Relaxed structures: P-4m2 HgCdTe2(100) [zincblende (110)] on I4/mmm Ba2HfS4(001)

5 cells of HgCdTe2(100) on 6 of Ba2HfS4(001), with [02-1] along [2-10]; the film is strained by +0.7% and −4.5% in the plane and +1.4% along its normal. The learned potential PET-MAD placed the film on the substrate, for up to three pairs of terminations. DFT then relaxed up to 6 Å on each side of the interface, with the rest of the substrate held and the rest of the film rigid, and the same atoms of each slab alone.

The interface (36 Ba, 25 Cd, 18 Hf, 25 Hg, 72 S and 50 Te atoms), relaxed in r2SCAN+rVV10:
226
Lattice="4.9221 9.8442 0 -9.8442 9.8442 0 0 0 60.48" pbc="T T F"
S -0.003 4.919 7.873
S -4.925 9.841 7.873
S -0.003 9.841 7.873
S 4.919 9.841 7.873
S -4.925 14.763 7.873
S -0.003 14.763 7.873
Ba -2.458 2.459 8.292
Ba -7.38 7.381 8.292
Ba -2.458 7.381 8.292
Ba 2.464 7.381 8.292
Ba -7.38 12.303 8.292
Ba -2.458 12.303 8.292
S 0.004 2.459 10.433
Hf -4.921 4.92 10.393
S -2.46 4.919 10.433
Hf 0.001 4.92 10.393
S -4.918 7.381 10.433
S 0.004 7.381 10.433
Hf -9.843 9.842 10.393
S -7.382 9.841 10.433
Hf -4.921 9.842 10.393
S -2.46 9.841 10.433
Hf 0.001 9.842 10.393
S 2.462 9.841 10.433
S -4.918 12.303 10.433
S 0.004 12.303 10.433
S -7.382 14.764 10.433
Hf -4.921 14.764 10.393
S -2.46 14.764 10.433
S -4.918 17.225 10.433
Ba -2.461 2.461 12.667
Ba -7.383 7.383 12.667
Ba -2.461 7.383 12.667
Ba 2.461 7.383 12.667
Ba -7.383 12.305 12.667
Ba -2.461 12.305 12.667
S 0 0 12.986
S -4.922 4.922 12.986
S 0 4.922 12.986
S -4.922 9.844 12.986
S 0 9.844 12.986
S -4.922 14.766 12.986
S -2.461 2.461 15.741
S -7.383 7.383 15.741
S -2.461 7.383 15.741
S 2.461 7.383 15.741
S -7.383 12.305 15.741
S -2.461 12.305 15.741
Ba 0 0 16.06
Ba -4.922 4.922 16.06
Ba 0 4.922 16.06
Ba -4.922 9.844 16.06
Ba 0 9.844 16.06
Ba -4.922 14.766 16.06
Hf -2.461 2.461 18.298
S 0 2.461 18.298
S -2.461 4.922 18.298
S 2.461 4.922 18.298
Hf -7.383 7.383 18.298
S -4.922 7.383 18.298
Hf -2.461 7.383 18.298
S 0 7.383 18.298
Hf 2.461 7.383 18.298
S -7.383 9.844 18.298
S -2.461 9.844 18.298
S 2.461 9.844 18.298
Hf -7.383 12.305 18.298
S -4.922 12.305 18.298
Hf -2.461 12.305 18.298
S 0 12.305 18.298
S -2.461 14.766 18.298
S -4.922 17.227 18.298
Ba 0 0 20.536
Ba -4.922 4.922 20.536
Ba 0 4.922 20.536
Ba -4.922 9.844 20.536
Ba 0 9.844 20.536
Ba -4.922 14.766 20.536
S -2.461 2.461 20.854
S -7.383 7.383 20.854
S -2.461 7.383 20.854
S 2.461 7.383 20.854
S -7.383 12.305 20.854
S -2.461 12.305 20.854
S 0 0 23.61
S -4.922 4.922 23.61
S 0 4.922 23.61
S -4.922 9.844 23.61
S 0 9.844 23.61
S -4.922 14.766 23.61
Ba -2.461 2.461 23.928
Ba -7.383 7.383 23.928
Ba -2.461 7.383 23.928
Ba 2.461 7.383 23.928
Ba -7.383 12.305 23.928
Ba -2.461 12.305 23.928
S -0.049 7.382 25.914
S -4.921 12.31 26.04
S -7.44 9.751 26.067
Hf 4.905 9.835 26.138
S 2.45 9.894 26.068
S -2.392 14.782 26.13
S -2.434 4.805 26.194
Hf -4.876 4.927 26.158
Hf 0.015 4.941 26.168
Hf -0.042 9.822 26.186
Hf -5 9.893 26.19
Hf -4.88 14.747 26.182
S -7.357 14.761 26.175
S -4.955 17.221 26.155
S -4.842 7.401 26.258
S -2.52 9.865 26.311
S -0.053 12.308 26.286
S 0.087 2.447 26.431
Ba 2.4 7.439 28.224
Ba -2.471 17.193 28.274
Ba -2.346 7.361 28.382
Ba 2.395 12.062 28.444
Ba -2.496 12.287 28.443
S 0.069 5.353 28.644
S 0.106 9.537 28.612
S -4.644 14.598 28.623
S -5.408 10.214 28.699
Ba -7.37 12.764 28.675
S -4.775 5.052 28.87
S 4.723 9.677 28.873
Cd -3.748 4.491 31.207
Cd -5.235 18.287 31.164
Te -3.248 9.418 31.32
Te -6.634 15.672 31.259
Te -0.955 3.532 31.366
Cd -5.983 9.803 31.355
Te 0.242 11.716 31.355
Cd 0.475 5.854 31.562
Te -2.629 17.391 31.579
Cd -2.294 11.774 32.361
Te -7.125 11.527 33.467
Te 3.722 9.572 33.621
Hg -6.352 14.197 33.631
Hg -0.135 2.306 33.728
Te -4.076 5.761 33.681
Te -0.1 7.687 33.653
Hg 1.036 10.332 33.658
Hg -2.81 8.271 33.836
Te -3.444 13.697 33.855
Hg -1.861 15.999 33.893
Te -0.736 3.789 36.035
Cd -3.473 4.345 36.032
Cd 0.465 6.314 36.032
Te -7.627 7.727 36.035
Te -3.689 9.696 36.035
Cd -6.426 10.251 36.032
Te 0.248 11.665 36.035
Cd -2.489 12.22 36.032
Te -6.643 15.603 36.035
Cd -5.442 18.127 36.032
Hg -0.014 2.393 38.372
Te -4.156 5.748 38.37
Te -0.219 7.717 38.37
Hg -2.967 8.299 38.372
Te 3.719 9.685 38.37
Hg 0.971 10.268 38.372
Te -7.11 11.654 38.37
Te -3.172 13.623 38.37
Hg -5.92 14.206 38.372
Hg -1.983 16.174 38.372
Te -0.736 3.789 40.709
Cd -3.473 4.345 40.707
Cd 0.465 6.314 40.707
Te -7.627 7.727 40.709
Te -3.689 9.696 40.709
Cd -6.426 10.251 40.707
Te 0.248 11.665 40.709
Cd -2.489 12.22 40.707
Te -6.643 15.603 40.709
Cd -5.442 18.127 40.707
Hg -0.014 2.393 43.047
Te -4.156 5.748 43.044
Te -0.219 7.717 43.044
Hg -2.967 8.299 43.047
Te 3.719 9.685 43.044
Hg 0.971 10.268 43.047
Te -7.11 11.654 43.044
Te -3.172 13.623 43.044
Hg -5.92 14.206 43.047
Hg -1.983 16.174 43.047
Te -0.736 3.789 45.384
Cd -3.473 4.345 45.381
Cd 0.465 6.314 45.381
Te -7.627 7.727 45.384
Te -3.689 9.696 45.384
Cd -6.426 10.251 45.381
Te 0.248 11.665 45.384
Cd -2.489 12.22 45.381
Te -6.643 15.603 45.384
Cd -5.442 18.127 45.381
Hg -0.014 2.393 47.721
Te -4.156 5.748 47.719
Te -0.219 7.717 47.719
Hg -2.967 8.299 47.721
Te 3.719 9.685 47.719
Hg 0.971 10.268 47.721
Te -7.11 11.654 47.719
Te -3.172 13.623 47.719
Hg -5.92 14.206 47.721
Hg -1.983 16.174 47.721
Te -0.753 3.854 50.014
Te -7.644 7.792 50.014
Te -3.706 9.76 50.014
Te 0.231 11.729 50.014
Te -6.66 15.667 50.014
Cd -3.507 4.442 50.147
Cd 0.43 6.411 50.147
Cd -6.461 10.348 50.147
Cd -2.523 12.317 50.147
Cd -5.476 18.224 50.147
Hg 0.213 1.975 51.767
Hg -2.74 7.881 51.767
Hg 1.197 9.85 51.767
Hg -5.694 13.788 51.767
Hg -1.756 15.757 51.767
Te -4.077 5.615 52.636
Te -0.139 7.583 52.636
Te 3.798 9.552 52.636
Te -7.03 11.521 52.636
Te -3.093 13.49 52.636

The strained slab of P-4m2 HgCdTe2(100) [zincblende (110)] alone (25 Cd, 25 Hg and 50 Te atoms), relaxed in r2SCAN+rVV10:
100
Lattice="4.9221 9.8442 0 -9.8442 9.8442 0 0 0 34.56" pbc="T T F"
Te -0.67 3.677 6.527
Te -7.561 7.615 6.527
Te -3.623 9.584 6.527
Te 0.314 11.553 6.527
Te -6.577 15.49 6.527
Cd -3.266 3.949 7.407
Cd 0.671 5.918 7.407
Cd -6.22 9.855 7.407
Cd -2.282 11.824 7.407
Cd -5.235 17.731 7.407
Hg -0.089 2.512 8.984
Hg -3.043 8.419 8.983
Hg 0.895 10.388 8.983
Hg -5.996 14.326 8.983
Hg -2.058 16.294 8.984
Te -4.206 5.822 9.183
Te -0.268 7.791 9.183
Te 3.669 9.759 9.183
Te -7.159 11.728 9.183
Te -3.222 13.697 9.183
Te -0.736 3.788 11.448
Cd -3.474 4.343 11.446
Cd 0.464 6.312 11.446
Te -7.627 7.726 11.448
Te -3.69 9.695 11.448
Cd -6.427 10.25 11.446
Te 0.248 11.663 11.448
Cd -2.489 12.219 11.446
Te -6.643 15.601 11.448
Cd -5.442 18.125 11.446
Hg -0.014 2.391 13.786
Te -4.157 5.746 13.783
Te -0.219 7.715 13.783
Hg -2.968 8.298 13.786
Te 3.719 9.684 13.783
Hg 0.97 10.266 13.786
Te -7.11 11.653 13.783
Te -3.172 13.622 13.783
Hg -5.921 14.204 13.786
Hg -1.983 16.173 13.786
Te -0.736 3.788 16.122
Cd -3.474 4.343 16.12
Cd 0.464 6.312 16.12
Te -7.627 7.726 16.122
Te -3.69 9.695 16.122
Cd -6.427 10.25 16.12
Te 0.248 11.663 16.122
Cd -2.489 12.219 16.12
Te -6.643 15.601 16.122
Cd -5.442 18.125 16.12
Hg -0.014 2.391 18.46
Te -4.157 5.746 18.458
Te -0.219 7.715 18.458
Hg -2.968 8.298 18.46
Te 3.719 9.684 18.458
Hg 0.97 10.266 18.46
Te -7.11 11.653 18.458
Te -3.172 13.622 18.458
Hg -5.921 14.204 18.46
Hg -1.983 16.173 18.46
Te -0.736 3.788 20.797
Cd -3.474 4.343 20.794
Cd 0.464 6.312 20.794
Te -7.627 7.726 20.797
Te -3.69 9.695 20.797
Cd -6.427 10.25 20.794
Te 0.248 11.663 20.797
Cd -2.489 12.219 20.794
Te -6.643 15.601 20.797
Cd -5.442 18.125 20.794
Hg -0.014 2.391 23.135
Te -4.157 5.746 23.132
Te -0.219 7.715 23.132
Hg -2.968 8.298 23.135
Te 3.719 9.684 23.132
Hg 0.97 10.266 23.135
Te -7.11 11.653 23.132
Te -3.172 13.622 23.132
Hg -5.921 14.204 23.135
Hg -1.983 16.173 23.135
Te -0.754 3.852 25.427
Te -7.645 7.79 25.427
Te -3.707 9.759 25.427
Te 0.231 11.728 25.427
Te -6.66 15.665 25.427
Cd -3.508 4.441 25.56
Cd 0.43 6.409 25.56
Cd -6.461 10.347 25.56
Cd -2.524 12.316 25.56
Cd -5.477 18.222 25.56
Hg 0.212 1.973 27.18
Hg -2.741 7.88 27.18
Hg 1.197 9.849 27.18
Hg -5.694 13.786 27.18
Hg -1.756 15.755 27.18
Te -4.078 5.613 28.049
Te -0.14 7.582 28.049
Te 3.798 9.551 28.049
Te -7.031 11.52 28.049
Te -3.093 13.489 28.049

The interface (36 Ba, 25 Cd, 18 Hf, 25 Hg, 72 S and 50 Te atoms), relaxed in r2SCAN+rVV10:
226
Lattice="4.9221 9.8442 0 -9.8442 9.8442 0 0 0 60.48" pbc="T T F"
S -0.003 4.919 7.679
S -4.925 9.841 7.679
S -0.003 9.841 7.679
S 4.919 9.841 7.679
S -4.925 14.763 7.679
S -0.003 14.763 7.679
Ba -2.458 2.459 8.098
Ba -7.38 7.381 8.098
Ba -2.458 7.381 8.098
Ba 2.464 7.381 8.098
Ba -7.38 12.303 8.098
Ba -2.458 12.303 8.098
S 0.004 2.459 10.239
Hf -4.921 4.92 10.198
S -2.46 4.919 10.238
Hf 0.001 4.92 10.198
S -4.918 7.381 10.239
S 0.004 7.381 10.239
Hf -9.843 9.842 10.198
S -7.382 9.841 10.238
Hf -4.921 9.842 10.198
S -2.46 9.841 10.238
Hf 0.001 9.842 10.198
S 2.462 9.841 10.238
S -4.918 12.303 10.239
S 0.004 12.303 10.239
S -7.382 14.764 10.238
Hf -4.921 14.764 10.198
S -2.46 14.764 10.238
S -4.918 17.225 10.239
Ba -2.461 2.461 12.472
Ba -7.383 7.383 12.472
Ba -2.461 7.383 12.472
Ba 2.461 7.383 12.472
Ba -7.383 12.305 12.472
Ba -2.461 12.305 12.472
S 0 0 12.791
S -4.922 4.922 12.791
S 0 4.922 12.791
S -4.922 9.844 12.791
S 0 9.844 12.791
S -4.922 14.766 12.791
S -2.461 2.461 15.547
S -7.383 7.383 15.547
S -2.461 7.383 15.547
S 2.461 7.383 15.547
S -7.383 12.305 15.547
S -2.461 12.305 15.547
Ba 0 0 15.865
Ba -4.922 4.922 15.865
Ba 0 4.922 15.865
Ba -4.922 9.844 15.865
Ba 0 9.844 15.865
Ba -4.922 14.766 15.865
Hf -2.461 2.461 18.103
S 0 2.461 18.103
S -2.461 4.922 18.103
S 2.461 4.922 18.103
Hf -7.383 7.383 18.103
S -4.922 7.383 18.103
Hf -2.461 7.383 18.103
S 0 7.383 18.103
Hf 2.461 7.383 18.103
S -7.383 9.844 18.103
S -2.461 9.844 18.103
S 2.461 9.844 18.103
Hf -7.383 12.305 18.103
S -4.922 12.305 18.103
Hf -2.461 12.305 18.103
S 0 12.305 18.103
S -2.461 14.766 18.103
S -4.922 17.227 18.103
Ba 0 0 20.341
Ba -4.922 4.922 20.341
Ba 0 4.922 20.341
Ba -4.922 9.844 20.341
Ba 0 9.844 20.341
Ba -4.922 14.766 20.341
S -2.461 2.461 20.66
S -7.383 7.383 20.66
S -2.461 7.383 20.66
S 2.461 7.383 20.66
S -7.383 12.305 20.66
S -2.461 12.305 20.66
S 0 0 23.415
S -4.922 4.922 23.415
S 0 4.922 23.415
S -4.922 9.844 23.415
S 0 9.844 23.415
S -4.922 14.766 23.415
Ba -2.461 2.461 23.734
Ba -7.383 7.383 23.734
Ba -2.461 7.383 23.734
Ba 2.461 7.383 23.734
Ba -7.383 12.305 23.734
Ba -2.461 12.305 23.734
S 0.011 2.474 25.84
S -4.957 7.372 25.859
S 2.47 9.806 25.932
S -2.441 9.864 25.882
Hf -4.923 14.755 25.876
Hf 0.004 0.018 26.002
Hf -4.932 4.934 25.996
S -2.469 4.929 25.99
Hf -0.006 4.915 25.996
S -0.007 7.375 25.982
Hf -4.902 9.821 26.028
Hf 0.015 9.838 26.003
S 0.046 12.309 25.984
S -2.494 14.715 26.028
S -7.362 14.801 26.011
S -7.372 9.847 26.055
S -4.872 17.205 26.12
S -4.96 12.322 26.163
Ba -2.438 2.505 28.187
Ba -2.449 7.349 28.162
Ba -7.296 7.372 28.246
Ba 2.422 7.439 28.2
Ba -2.331 12.165 28.155
Ba -7.54 12.368 28.201
S -0.104 0.291 28.465
S 0.02 4.812 28.498
S -5.017 5.035 28.494
S -4.69 9.568 28.473
S 0.007 9.837 28.527
S -5.006 15.01 28.822
Hg -4.81 13.788 30.992
Te -2.723 5.039 31.309
Te -5.926 11.161 31.312
Te 1.172 6.957 31.488
Te -2.048 12.957 31.504
Te -4.712 18.631 31.554
Hg -0.445 15.11 31.991
Hg -1.425 7.326 32.249
Hg 2.511 9.231 32.274
Hg -8.51 11.174 32.267
Cd -5.306 9.848 33.702
Te -5.252 14.842 33.74
Cd -2.23 3.86 33.803
Te -6.272 7.179 33.845
Cd -1.312 11.658 33.82
Cd 1.943 5.737 33.908
Te -2.537 9.149 33.93
Te 1.476 11.161 33.914
Te 0.5 3.301 33.974
Cd -4.149 17.38 33.968
Te -2.88 5.162 36.203
Hg -5.629 5.745 36.205
Te 1.057 7.131 36.203
Hg -1.691 7.714 36.205
Hg 2.247 9.683 36.205
Te -5.834 11.069 36.203
Hg -8.582 11.652 36.205
Te -1.896 13.038 36.203
Hg -4.644 13.621 36.205
Te -4.849 18.945 36.203
Te 0.54 3.204 38.542
Cd -2.197 3.76 38.54
Cd 1.741 5.729 38.54
Te -6.351 7.142 38.542
Te -2.413 9.111 38.542
Cd -5.15 9.666 38.54
Te 1.525 11.08 38.542
Cd -1.213 11.635 38.54
Te -5.366 15.018 38.542
Cd -4.166 17.542 38.54
Te -2.88 5.162 40.877
Hg -5.629 5.745 40.88
Te 1.057 7.131 40.877
Hg -1.691 7.714 40.88
Hg 2.247 9.683 40.88
Te -5.834 11.069 40.877
Hg -8.582 11.652 40.88
Te -1.896 13.038 40.877
Hg -4.644 13.621 40.88
Te -4.849 18.945 40.877
Te 0.54 3.204 43.217
Cd -2.197 3.76 43.214
Cd 1.741 5.729 43.214
Te -6.351 7.142 43.217
Te -2.413 9.111 43.217
Cd -5.15 9.666 43.214
Te 1.525 11.08 43.217
Cd -1.213 11.635 43.214
Te -5.366 15.018 43.217
Cd -4.166 17.542 43.214
Te -2.88 5.162 45.552
Hg -5.629 5.745 45.554
Te 1.057 7.131 45.552
Hg -1.691 7.714 45.554
Hg 2.247 9.683 45.554
Te -5.834 11.069 45.552
Hg -8.582 11.652 45.554
Te -1.896 13.038 45.552
Hg -4.644 13.621 45.554
Te -4.849 18.945 45.552
Te 0.54 3.204 47.891
Cd -2.197 3.76 47.889
Cd 1.741 5.729 47.889
Te -6.351 7.142 47.891
Te -2.413 9.111 47.891
Cd -5.15 9.666 47.889
Te 1.525 11.08 47.891
Cd -1.213 11.635 47.889
Te -5.366 15.018 47.891
Cd -4.166 17.542 47.889
Te -2.925 5.231 50.158
Te 1.012 7.2 50.158
Te -5.879 11.138 50.158
Te -1.941 13.107 50.158
Te -4.894 19.013 50.158
Hg -5.7 5.869 50.355
Hg -1.762 7.838 50.355
Hg 2.175 9.807 50.355
Hg -8.653 11.775 50.355
Hg -4.716 13.744 50.355
Cd -1.987 3.363 51.946
Cd 1.951 5.332 51.946
Cd -4.94 9.27 51.946
Cd -1.002 11.239 51.946
Cd -3.956 17.145 51.946
Te 0.62 3.071 52.827
Te -6.271 7.008 52.827
Te -2.334 8.977 52.827
Te 1.604 10.946 52.827
Te -5.287 14.884 52.827

The strained slab of P-4m2 HgCdTe2(100) [zincblende (110)] alone (25 Cd, 25 Hg and 50 Te atoms), relaxed in r2SCAN+rVV10:
100
Lattice="4.9221 9.8442 0 -9.8442 9.8442 0 0 0 34.56" pbc="T T F"
Te -2.818 5.056 6.53
Te 1.12 7.025 6.53
Te -5.771 10.963 6.53
Te -1.833 12.931 6.53
Te -4.786 18.838 6.53
Hg -1.471 7.29 7.411
Hg 2.466 9.259 7.411
Hg -8.362 11.228 7.411
Hg -4.425 13.197 7.411
Hg -0.487 15.166 7.411
Cd -2.229 3.856 8.984
Cd 1.708 5.824 8.984
Cd -5.182 9.762 8.984
Cd -1.245 11.731 8.984
Cd -4.198 17.637 8.984
Te 0.525 3.271 9.157
Te -6.366 7.209 9.157
Te -2.429 9.178 9.157
Te 1.509 11.147 9.157
Te -5.382 15.084 9.157
Te -2.877 5.157 11.426
Hg -5.626 5.739 11.428
Te 1.06 7.126 11.426
Hg -1.688 7.708 11.428
Hg 2.25 9.677 11.428
Te -5.83 11.063 11.426
Hg -8.579 11.646 11.428
Te -1.893 13.032 11.426
Hg -4.641 13.615 11.428
Te -4.846 18.939 11.426
Te 0.543 3.199 13.765
Cd -2.194 3.754 13.763
Cd 1.744 5.723 13.763
Te -6.348 7.136 13.765
Te -2.41 9.105 13.765
Cd -5.147 9.661 13.763
Te 1.528 11.074 13.765
Cd -1.21 11.63 13.763
Te -5.363 15.012 13.765
Cd -4.163 17.536 13.763
Te -2.877 5.157 16.1
Hg -5.626 5.739 16.103
Te 1.06 7.126 16.1
Hg -1.688 7.708 16.103
Hg 2.25 9.677 16.103
Te -5.83 11.063 16.1
Hg -8.579 11.646 16.103
Te -1.893 13.032 16.1
Hg -4.641 13.615 16.103
Te -4.846 18.939 16.1
Te 0.543 3.199 18.44
Cd -2.194 3.754 18.437
Cd 1.744 5.723 18.437
Te -6.348 7.136 18.44
Te -2.41 9.105 18.44
Cd -5.147 9.661 18.437
Te 1.528 11.074 18.44
Cd -1.21 11.63 18.437
Te -5.363 15.012 18.44
Cd -4.163 17.536 18.437
Te -2.877 5.157 20.775
Hg -5.626 5.739 20.777
Te 1.06 7.126 20.775
Hg -1.688 7.708 20.777
Hg 2.25 9.677 20.777
Te -5.83 11.063 20.775
Hg -8.579 11.646 20.777
Te -1.893 13.032 20.775
Hg -4.641 13.615 20.777
Te -4.846 18.939 20.775
Te 0.543 3.199 23.114
Cd -2.194 3.754 23.112
Cd 1.744 5.723 23.112
Te -6.348 7.136 23.114
Te -2.41 9.105 23.114
Cd -5.147 9.661 23.112
Te 1.528 11.074 23.114
Cd -1.21 11.63 23.112
Te -5.363 15.012 23.114
Cd -4.163 17.536 23.112
Te -2.922 5.226 25.381
Te 1.015 7.195 25.381
Te -5.876 11.133 25.381
Te -1.938 13.101 25.381
Te -4.891 19.008 25.381
Hg -5.697 5.863 25.579
Hg -1.759 7.832 25.579
Hg 2.178 9.801 25.579
Hg -8.65 11.77 25.579
Hg -4.713 13.739 25.579
Cd -1.984 3.357 27.169
Cd 1.954 5.326 27.169
Cd -4.937 9.264 27.169
Cd -0.999 11.233 27.169
Cd -3.952 17.139 27.169
Te 0.623 3.065 28.05
Te -6.268 7.003 28.05
Te -2.331 8.971 28.05
Te 1.607 10.94 28.05
Te -5.284 14.878 28.05
